Relaxed structures from a DFT study of an O vacancy in a stack of amorphous Al2O3 between TiN(001) electrodes with 5.2 more O per nm²

They can include metastable forms and reference structures, such as a clean host or a free molecule. Learned potentials proposed many of the starting structures, and made any amorphous part.

A periodic cell (Al68N65O113Ti65), relaxed in HSE06:
311
Lattice="10.79 0 0 0 10.79 0 0.1492 -0.0123 27.499" pbc="T T T"
Ti 1.402 9.278 0.009
Ti 8.813 4.141 0.103
Ti 2.291 5.045 0.131
N 4.303 5.469 0.146
Ti 6.31 5.938 0.06
Ti 8.046 8.506 0.134
N 0.954 0.549 0.187
N 5.128 1.33 0.196
N 9.286 2.189 0.177
N 2.655 2.994 0.201
N 6.786 3.833 0.202
N 0.15 4.621 0.155
N 8.462 6.369 0.172
Ti 10.606 6.855 0.153
N 5.924 7.964 0.242
N 10.099 8.838 0.236
N 3.466 9.634 0.246
N 7.608 10.467 0.186
N 1.806 7.169 0.284
N 9.687 0.109 2.206
N 3.056 0.925 2.239
N 7.199 1.75 2.225
N 0.565 2.586 2.21
N 4.713 3.401 2.247
N 8.858 4.244 2.168
N 2.23 5.06 2.218
N 6.367 5.907 2.187
Ti 8.413 6.355 2.245
N 10.528 6.74 2.225
N 3.878 7.558 2.243
N 8.022 8.408 2.208
N 1.399 9.247 2.24
N 5.536 10.052 2.245
Ti 0.933 0.537 2.267
Ti 5.154 1.37 2.251
Ti 9.258 2.109 2.27
Ti 2.701 2.968 2.269
Ti 6.721 3.819 2.261
Ti 0.171 4.597 2.255
Ti 4.324 5.446 2.288
Ti 1.867 7.177 2.302
Ti 5.881 7.964 2.273
Ti 10.14 8.902 2.3
Ti 3.435 9.667 2.281
Ti 7.646 10.477 2.277
Ti 9.689 0.12 4.344
N 0.983 0.506 4.345
N 5.126 1.328 4.332
N 9.284 2.166 4.336
N 2.634 2.992 4.335
N 6.789 3.816 4.35
Ti 8.908 4.242 4.334
N 0.151 4.658 4.331
Ti 2.174 5.089 4.333
Ti 6.401 5.893 4.324
N 8.448 6.315 4.337
Ti 10.499 6.683 4.318
N 5.964 7.975 4.346
Ti 8.006 8.399 4.325
N 3.466 9.626 4.35
Ti 3.077 0.875 4.374
Ti 7.191 1.738 4.36
Ti 0.577 2.625 4.375
Ti 4.693 3.376 4.411
N 4.296 5.483 4.371
N 1.8 7.148 4.365
Ti 3.902 7.597 4.393
N 10.101 8.807 4.361
Ti 1.409 9.195 4.351
Ti 5.528 10.059 4.369
N 7.617 10.474 4.352
Ti 0.932 0.459 6.428
Ti 5.17 1.342 6.41
Ti 9.268 2.111 6.416
Ti 2.66 2.983 6.415
Ti 0.146 4.68 6.396
Ti 8.456 6.372 6.418
Ti 5.961 7.939 6.411
Ti 3.424 9.627 6.412
Ti 7.691 10.42 6.42
N 9.698 0.079 6.479
N 3.053 0.905 6.485
N 7.214 1.73 6.484
N 0.563 2.579 6.488
N 4.713 3.393 6.509
Ti 6.764 3.854 6.452
N 8.871 4.242 6.48
N 2.208 5.063 6.498
Ti 4.306 5.461 6.471
N 6.387 5.905 6.495
N 10.512 6.729 6.45
Ti 1.777 7.15 6.452
N 3.884 7.554 6.511
N 8.032 8.39 6.494
Ti 10.122 8.818 6.46
N 1.39 9.211 6.484
N 5.551 10.033 6.475
N 1.014 0.495 8.463
N 5.124 1.318 8.469
N 9.295 2.153 8.456
N 2.639 2.967 8.49
N 6.8 3.803 8.502
N 4.307 5.476 8.516
N 8.427 6.343 8.491
N 1.768 7.125 8.474
N 5.986 7.956 8.506
N 10.09 8.809 8.511
N 3.471 9.61 8.49
N 7.645 10.46 8.513
Ti 3.049 0.848 8.632
Ti 7.227 1.663 8.642
Ti 0.604 2.588 8.614
Ti 4.627 3.298 8.553
Ti 8.926 4.204 8.6
N 0.128 4.683 8.553
Ti 3.934 7.61 8.624
Ti 2.12 5.106 8.7
Ti 6.472 5.948 8.678
Ti 5.537 10.039 8.678
Ti 9.77 0.11 8.846
Ti 7.977 8.458 8.827
Ti 1.398 9.167 8.782
Ti 10.412 6.758 8.935
O 7.168 1.899 10.447
O 10 0.164 10.52
O 4.806 3.553 10.491
O 8.639 4.113 10.503
O 2.494 5.131 10.5
O 6.255 5.563 10.476
O 3.923 7.288 10.512
O 1.562 9.003 10.484
O 5.55 9.996 10.514
O 3.108 0.927 10.56
O 0.575 2.64 10.563
Al 6.786 3.756 10.721
Al 4.38 5.501 10.678
O 10.13 6.913 10.654
O 7.896 8.537 10.77
Al 9.991 3.451 11.43
Al 2.647 8.102 11.495
Al 4.401 0.127 11.647
Al 1.936 1.895 11.55
Al 9.258 7.968 11.788
Al 6.843 9.632 11.891
Al 7.327 1.468 12.211
Al 1.84 5.029 12.201
Al 10.092 0.079 12.324
Al 4.505 3.239 12.289
O 3.603 9.379 12.3
O 9.151 2.236 12.431
O 2.588 3.354 12.358
O 0.087 4.599 12.414
O 8.266 10.679 12.357
O 6.39 3.094 12.45
O 4.452 5.1 12.483
O 1.962 6.831 12.498
O 10.426 9.099 12.539
O 5.974 0.277 12.602
O 1.044 0.832 12.618
O 4.086 1.54 12.785
O 6.073 8.51 13.158
O 8.65 7.711 13.479
Al 4.425 8.738 13.721
Al 4.822 5.637 14.13
O 10.113 0.57 14.242
Al 9.464 2.429 14.167
O 1.828 5.019 14.164
Al 10.403 8.34 14.156
O 9.022 4.193 14.331
Al 10.75 4.747 14.285
O 3.845 7.153 14.316
Al 1.065 1.123 14.404
O 6.54 6.062 14.444
Al 1.953 6.867 14.383
Al 4.233 0.986 14.484
O 0.427 2.856 14.547
O 10.763 6.601 14.518
Al 7.152 7.939 14.458
O 1.485 8.621 14.484
O 2.701 1.783 14.765
Al 2.397 3.487 14.815
O 3.905 10.041 14.84
O 4.174 4.098 14.938
O 8.158 1.629 15.04
Al 7.856 5.15 15.217
O 7.454 9.723 15.213
Al 8.901 10.701 15.381
O 9.872 9.096 15.663
Al 2.362 9.533 15.665
O 5.364 1.47 15.762
O 1.36 0.156 15.933
Al 6.877 2.295 15.92
O 6.15 7.975 16.101
O 6.958 3.997 16.208
O 8.715 6.331 16.214
O 10.712 4.716 16.347
O 1.682 6.697 16.27
Al 10.669 6.465 16.365
O 2.302 3.603 16.728
O 4.31 5.888 16.736
Al 3.992 4.146 16.752
Al 6.97 9.381 16.876
O 3.049 8.719 17.1
O 8.885 0.06 17.237
Al 5.685 6.791 17.256
Al 0.643 3.617 17.449
Al 2.948 6.909 17.409
Al 9.719 9.141 17.45
O 10.665 1.998 17.508
Al 0.948 0.595 17.587
Al 5.288 1.325 17.686
O 7.073 1.9 17.685
O 3.616 0.601 17.759
O 4.97 3.222 17.859
Al 8.454 6.721 17.943
O 10.255 7.387 17.877
O 8.058 8.476 17.93
O 5.834 10.283 17.897
O 0.452 9.773 18.025
Al 6.857 3.901 18.11
O 6.873 5.826 18.071
Al 4.196 9.567 18.117
Al 8.902 1.675 18.268
O 8.659 3.561 18.42
O 4.894 7.787 18.51
O 2.944 5.975 18.875
O 1.515 0.678 19.302
O 0.433 4.003 19.26
Al 3.224 0.993 19.464
O 9.13 6.135 19.575
O 5.106 1.3 19.749
Al 9.477 4.403 19.696
O 6.341 3.918 19.849
O 1.26 7.9 19.823
Al 0.876 9.744 19.763
O 3.824 9.975 19.852
O 9.152 1.237 20.031
Al 10.326 7.447 19.952
O 9.91 9.247 20.137
O 3.098 2.735 20.158
Al 5.206 7.343 20.187
Al 4.908 2.996 20.319
Al 2.395 6.668 20.312
Al 5.657 10.435 20.429
O 6.252 8.722 20.545
Al 1.579 3.575 20.613
O 3.687 7.617 21.126
Al 8.8 10.394 21.073
O 8.772 3.858 21.237
O 1.848 5.242 21.245
O 6.35 6.315 21.188
O 7.084 0.3 21.35
O 1.658 9.985 21.373
Al 6.834 4.482 21.493
Al 9.587 2.181 21.664
O 10.576 6.836 21.722
Al 3.336 9.353 21.677
O 0.524 2.769 21.797
Al 6.984 7.866 21.916
O 5.337 3.447 21.995
O 4.845 10.235 22.041
O 8.479 8.725 22.119
O 9.879 0.404 22.267
Al 0.895 5.769 22.624
Al 0.648 10.524 22.748
Al 6.018 0.458 22.878
Al 9.738 7.818 22.952
O 7.264 4.771 23.222
O 8.995 2.513 23.433
O 2.719 3.544 23.428
O 1.577 1.01 23.545
O 4.682 1.442 23.549
O 0.234 8.928 23.471
O 2.945 9.534 23.49
Al 4.449 3.37 23.643
O 1.981 6.766 23.617
O 6.397 7.756 23.581
Al 1.177 2.797 23.652
O 10.896 4.564 23.664
Al 8.954 4.378 23.754
O 4.642 5.319 23.846
O 9.011 6.474 23.814
O 7.337 10.654 23.915
Al 3.226 0.472 24.064
Al 6.238 5.981 24.076
Al 1.792 8.421 24.267
Al 8.529 1.137 24.53
Al 3.219 5.927 24.652
Al 6.946 9.068 24.741
O 9.712 0.298 25.523
O 0.672 2.906 25.495
O 4.83 3.364 25.477
O 9.167 4.54 25.586
Al 0.313 4.77 25.595
Al 8.731 6.488 25.614
O 3.77 7.335 25.579
O 3.194 0.795 25.741
O 7.43 1.865 25.674
O 2.122 5.107 25.742
O 6.892 6.015 25.685
O 8.223 8.301 25.686
O 5.652 9.732 25.683
O 10.613 6.559 25.821
O 1.536 9.114 25.795
Ti 4.869 3.378 27.183
Ti 9.845 0.137 27.278
Ti 0.73 2.53 27.335
Ti 3.974 7.552 27.34
Ti 3.217 0.915 27.449
Ti 7.319 1.72 27.398
Ti 5.626 9.997 27.423

A periodic cell (Al68N65O113Ti65), relaxed in HSE06:
311
Lattice="10.79 0 0 0 10.79 0 0.1492 -0.0123 27.499" pbc="T T T"
Ti 6.286 5.938 0.032
Ti 8.802 4.103 0.088
N 0.153 4.603 0.146
Ti 2.3 5.031 0.119
N 4.299 5.469 0.076
N 8.465 6.345 0.148
Ti 10.618 6.817 0.134
Ti 8.077 8.493 0.1
N 0.959 0.538 0.17
N 5.128 1.307 0.175
N 9.282 2.167 0.16
N 2.661 2.966 0.18
N 6.788 3.807 0.177
N 1.803 7.161 0.247
N 5.911 7.94 0.203
N 10.096 8.821 0.208
N 3.466 9.61 0.21
N 7.602 10.439 0.159
N 8.854 4.229 2.15
N 9.684 0.096 2.189
N 3.057 0.914 2.213
Ti 5.147 1.359 2.229
N 7.197 1.735 2.206
N 0.564 2.574 2.188
N 4.709 3.392 2.219
Ti 6.724 3.813 2.236
Ti 0.159 4.598 2.237
N 2.23 5.052 2.198
N 6.361 5.897 2.155
Ti 8.399 6.335 2.213
N 10.526 6.73 2.203
N 3.873 7.549 2.206
Ti 5.872 7.949 2.241
N 8.022 8.395 2.179
N 1.396 9.237 2.214
N 5.535 10.041 2.217
Ti 0.943 0.511 2.251
Ti 9.259 2.106 2.257
Ti 2.696 2.942 2.252
Ti 4.334 5.439 2.268
Ti 1.867 7.189 2.283
Ti 10.143 8.883 2.281
Ti 3.432 9.661 2.254
Ti 7.636 10.458 2.258
Ti 9.669 0.123 4.324
N 0.978 0.508 4.33
N 5.121 1.328 4.318
Ti 7.177 1.722 4.341
N 9.279 2.162 4.323
Ti 0.581 2.629 4.35
N 2.636 2.992 4.322
N 6.783 3.815 4.332
Ti 8.904 4.23 4.313
N 0.146 4.654 4.315
Ti 2.173 5.086 4.311
N 4.291 5.484 4.349
Ti 6.386 5.899 4.296
N 8.446 6.313 4.313
Ti 10.509 6.678 4.297
N 1.797 7.147 4.343
N 5.96 7.974 4.322
Ti 8.006 8.413 4.305
N 10.096 8.808 4.344
Ti 1.39 9.193 4.328
N 3.462 9.625 4.329
Ti 5.544 10.053 4.347
N 7.615 10.472 4.334
Ti 3.083 0.885 4.356
Ti 4.687 3.385 4.376
Ti 3.891 7.587 4.366
Ti 0.931 0.462 6.419
Ti 5.153 1.362 6.4
Ti 9.277 2.128 6.405
Ti 2.646 2.979 6.4
Ti 6.768 3.864 6.441
Ti 0.132 4.692 6.38
Ti 8.451 6.374 6.399
N 10.505 6.738 6.43
Ti 1.773 7.172 6.429
Ti 5.951 7.946 6.389
Ti 10.121 8.823 6.443
Ti 3.413 9.651 6.394
Ti 7.681 10.432 6.404
N 9.691 0.089 6.462
N 3.046 0.916 6.475
N 7.21 1.739 6.466
N 0.559 2.588 6.476
N 4.706 3.402 6.5
N 8.869 4.25 6.464
N 2.204 5.072 6.473
Ti 4.309 5.458 6.45
N 6.381 5.915 6.468
N 3.879 7.565 6.485
N 8.025 8.401 6.474
N 1.385 9.221 6.468
N 5.542 10.045 6.455
N 9.295 2.167 8.449
N 1.758 7.148 8.446
N 1.008 0.508 8.457
N 5.115 1.339 8.458
N 2.636 2.983 8.483
N 6.799 3.821 8.477
N 0.119 4.701 8.538
N 4.301 5.496 8.495
N 8.427 6.359 8.468
N 5.98 7.976 8.482
N 10.084 8.825 8.504
N 3.457 9.628 8.47
N 7.638 10.477 8.506
Ti 3.038 0.867 8.636
Ti 7.217 1.681 8.632
Ti 0.597 2.608 8.639
Ti 4.615 3.323 8.603
Ti 8.925 4.213 8.604
Ti 3.921 7.629 8.606
Ti 2.112 5.128 8.685
Ti 6.472 5.971 8.654
Ti 5.528 10.05 8.674
Ti 7.97 8.485 8.809
Ti 1.393 9.171 8.786
Ti 9.771 0.131 8.86
Ti 10.4 6.778 8.932
O 7.162 1.944 10.426
O 6.277 5.606 10.437
O 10.011 0.195 10.536
O 4.808 3.613 10.489
O 8.65 4.152 10.496
O 2.455 5.217 10.47
O 3.903 7.33 10.48
O 1.553 8.976 10.487
O 5.508 10.003 10.5
O 3.089 0.946 10.56
O 0.578 2.683 10.575
Al 4.382 5.542 10.644
Al 6.759 3.792 10.726
O 10.114 6.942 10.655
O 7.885 8.578 10.764
Al 10.002 3.507 11.456
Al 2.634 8.087 11.521
Al 1.987 1.965 11.59
Al 4.363 0.171 11.662
Al 9.25 8.022 11.779
Al 6.825 9.696 11.856
Al 7.306 1.526 12.19
Al 1.864 5.061 12.2
O 2.638 3.457 12.269
O 3.581 9.389 12.307
Al 10.091 0.125 12.354
O 9.086 2.322 12.422
O 6.384 3.149 12.443
O 4.489 5.305 12.412
O 8.249 10.726 12.353
O 5.95 0.356 12.526
Al 4.497 3.392 12.545
O 0.13 4.614 12.486
O 10.424 9.136 12.548
O 1.98 6.821 12.583
O 1.046 0.95 12.679
O 3.98 1.558 12.832
O 6.068 8.58 13.159
O 8.654 7.764 13.496
Al 4.418 8.784 13.726
Al 4.883 5.688 14.111
O 10.043 0.626 14.214
Al 9.303 2.513 14.163
Al 10.392 8.337 14.156
Al 0.979 1.347 14.45
O 4.453 3.944 14.425
O 8.951 4.292 14.4
Al 10.78 4.694 14.36
O 1.9 5.01 14.396
O 3.865 7.206 14.395
Al 7.135 7.973 14.436
Al 4.066 1.132 14.535
O 6.592 6.119 14.481
Al 1.97 6.861 14.515
O 1.457 8.598 14.454
O 0.175 2.901 14.622
O 10.717 6.573 14.581
O 3.869 10.137 14.809
O 2.609 2.06 14.919
O 7.999 1.657 14.985
Al 2.867 3.765 15.201
O 7.431 9.752 15.266
Al 8.867 10.758 15.339
Al 7.809 5.174 15.355
Al 2.307 9.65 15.491
O 9.882 9.146 15.664
O 5.191 1.545 15.837
O 1.332 0.23 15.861
Al 6.744 2.314 15.921
O 6.056 8.002 16.069
O 6.991 3.997 16.416
O 8.632 6.329 16.45
Al 10.527 6.45 16.391
O 10.703 4.728 16.473
O 4.439 5.529 16.529
O 1.533 6.875 16.451
Al 6.824 9.376 16.863
O 2.462 3.81 17.044
Al 5.316 6.856 17.124
O 2.691 9.071 17.12
O 9.045 0.215 17.174
Al 9.722 9.325 17.432
O 0.197 1.99 17.505
Al 0.74 3.663 17.516
Al 1.435 0.665 17.596
O 6.935 1.78 17.646
Al 5.15 1.308 17.711
O 3.366 0.749 17.835
Al 3.891 4.526 17.823
Al 1.426 7.996 17.782
O 5.615 10.254 17.832
O 10.381 7.63 17.855
O 8.075 8.661 17.909
Al 8.189 6.878 18.08
Al 9.349 1.619 18.243
O 4.938 3.16 18.212
Al 6.958 3.499 18.192
Al 4.026 9.484 18.15
O 0.544 9.892 18.186
O 8.782 3.336 18.45
O 6.53 6.317 18.371
O 4.528 7.811 18.389
O 0.49 3.983 19.312
O 3.963 5.465 19.361
O 9.199 6.113 19.425
O 1.463 7.266 19.435
O 1.51 0.97 19.466
Al 3.248 0.988 19.644
Al 9.528 4.356 19.683
O 5.123 1.186 19.788
Al 5.36 6.945 19.803
O 9.645 0.998 19.948
O 6.583 3.8 19.879
Al 10.476 7.367 19.936
O 3.745 9.969 19.858
Al 0.382 10.476 19.966
Al 4.994 2.987 20.222
O 9.921 9.113 20.176
O 3.187 2.706 20.261
Al 2.735 6.343 20.287
O 6.257 8.512 20.338
Al 5.673 10.246 20.348
Al 1.613 3.403 20.654
O 3.75 7.526 21.059
O 7.153 0.125 21.243
O 8.919 3.729 21.225
O 1.925 5.079 21.226
O 6.41 6.151 21.194
O 1.536 9.875 21.274
Al 8.759 10.069 21.258
Al 6.882 4.387 21.534
Al 3.303 9.207 21.568
Al 9.707 2.05 21.716
O 10.645 6.75 21.654
Al 6.84 7.75 21.847
O 0.601 2.627 21.859
O 5.387 3.372 21.949
O 4.924 10 21.986
O 8.424 8.514 22.14
O 9.948 0.207 22.246
Al 0.956 5.661 22.567
Al 6.019 0.32 22.798
Al 0.743 10.298 22.847
Al 9.773 7.662 22.948
O 7.309 4.621 23.248
O 4.689 1.314 23.447
O 9.049 2.388 23.423
O 2.876 9.475 23.388
O 2.76 3.447 23.459
O 2.031 6.634 23.542
O 0.279 8.718 23.515
O 1.579 0.903 23.569
Al 4.495 3.273 23.604
O 0.142 4.486 23.64
O 6.369 7.658 23.554
Al 1.224 2.694 23.707
Al 9.011 4.289 23.758
O 4.684 5.231 23.844
O 9.031 6.332 23.793
O 7.359 10.565 23.839
Al 3.236 0.382 24.043
Al 6.285 5.881 24.047
Al 1.985 8.237 24.379
Al 8.514 1.055 24.536
Al 3.231 5.811 24.605
Al 6.946 8.975 24.696
O 4.862 3.269 25.442
O 3.54 7.381 25.445
O 9.708 0.234 25.512
O 0.687 2.853 25.505
O 7.411 1.802 25.646
O 9.194 4.468 25.583
Al 0.332 4.719 25.588
Al 8.747 6.425 25.601
O 8.236 8.239 25.64
O 5.663 9.676 25.633
O 3.247 0.752 25.709
O 2.134 5.046 25.729
O 6.907 5.965 25.662
O 1.532 9.176 25.749
O 10.628 6.511 25.796
Ti 4.878 3.342 27.15
Ti 9.835 0.118 27.272
Ti 3.918 7.542 27.284
Ti 3.232 0.896 27.42
Ti 7.316 1.686 27.381
Ti 0.74 2.505 27.36
Ti 5.633 9.959 27.382
Ti 1.528 9.258 27.467
